Relaxed structures: In0.6875Ga0.3125As0.75P0.25/In0.375Al0.625As on InP(001)

Each layer is strained to the substrate's lattice, and an alloy is one quasirandom cell.

A superlattice of the two layers (Al15As42Ga6In27P6), relaxed in r2SCAN:
96
Lattice="8.3226 0 0 0 8.3226 0 0 0 34.9922" pbc="T T T"
In 4.195 4.219 0.706
Ga 8.276 4.212 0.683
In 4.202 8.258 0.658
In 8.287 8.269 0.713
As 1.977 4.196 2.113
P 6.342 4.203 2.084
As 2.112 8.293 2.208
P 6.218 8.285 2.191
In 6.236 2.115 3.56
In 2.105 2.11 3.698
In 6.246 6.209 3.661
In 2.095 6.214 3.763
As 8.282 2.064 5.155
As 8.299 6.258 5.246
As 4.222 2.18 5.253
As 4.201 6.142 5.312
Ga 4.209 4.144 6.739
In 8.295 4.128 6.717
In 4.236 0.015 6.777
In 8.252 0.033 6.769
As 2.175 4.073 8.135
As 6.166 4.163 8.237
As 2.065 0.091 8.251
P 6.264 8.312 8.344
Ga 2.082 2.118 9.611
Ga 6.241 2.06 9.573
Ga 6.282 6.254 9.624
In 2.032 6.205 9.66
As 4.178 2.067 10.917
As 8.3 2.184 10.963
As 4.273 6.263 11.012
P 8.198 6.14 11.057
Ga 8.229 4.181 12.44
In 8.259 8.311 12.445
In 4.218 0.034 12.54
In 4.229 4.136 12.485
As 1.971 4.154 13.829
P 6.341 4.133 13.902
As 2.052 0.014 13.981
P 6.268 0.03 14.023
In 2.074 6.197 15.45
In 6.253 6.209 15.388
In 2.061 2.132 15.5
In 6.268 2.117 15.474
As 8.306 6.145 16.98
As 4.18 6.226 16.994
As 4.171 2.095 17.078
As 8.316 2.178 17.086
Al 4.169 4.198 18.396
Al 8.315 4.206 18.44
Al 4.166 8.284 18.375
In 8.317 8.282 18.474
As 2.094 4.272 19.754
As 6.228 4.269 19.77
As 2.217 8.218 19.866
As 6.104 8.219 19.878
In 2.126 2.117 21.26
In 6.195 2.116 21.271
Al 2.122 6.208 21.278
Al 6.2 6.209 21.285
As 0.001 6.238 22.577
As 0.002 2.074 22.748
As 4.159 6.123 22.707
As 4.157 2.182 22.879
Al 4.159 4.191 24.245
In 8.322 4.199 24.242
In -0.001 8.274 24.24
In 4.159 8.276 24.243
As 2.192 4.174 25.711
As 6.128 4.174 25.713
As 2.081 8.315 25.824
As 6.239 8.315 25.824
Al 2.116 2.114 27.103
Al 6.203 2.113 27.106
Al 2.117 6.214 27.095
Al 6.202 6.214 27.099
As 0.001 6.123 28.345
As 0 2.196 28.396
As 4.157 2.075 28.541
As 4.157 6.249 28.497
Al 0.002 4.19 29.836
In 0.003 8.294 29.81
Al 4.156 4.189 29.867
Al 4.155 8.294 29.905
As 2.067 4.256 31.204
As 6.252 4.259 31.185
As 2.142 8.231 31.322
As 6.176 8.229 31.303
In 2.059 2.12 32.736
In 6.258 2.12 32.706
Al 2.066 6.205 32.715
Al 6.251 6.205 32.693
As 4.169 6.212 34.015
As 8.309 6.15 34.11
As 4.172 2.097 34.228
As 8.306 2.172 34.315
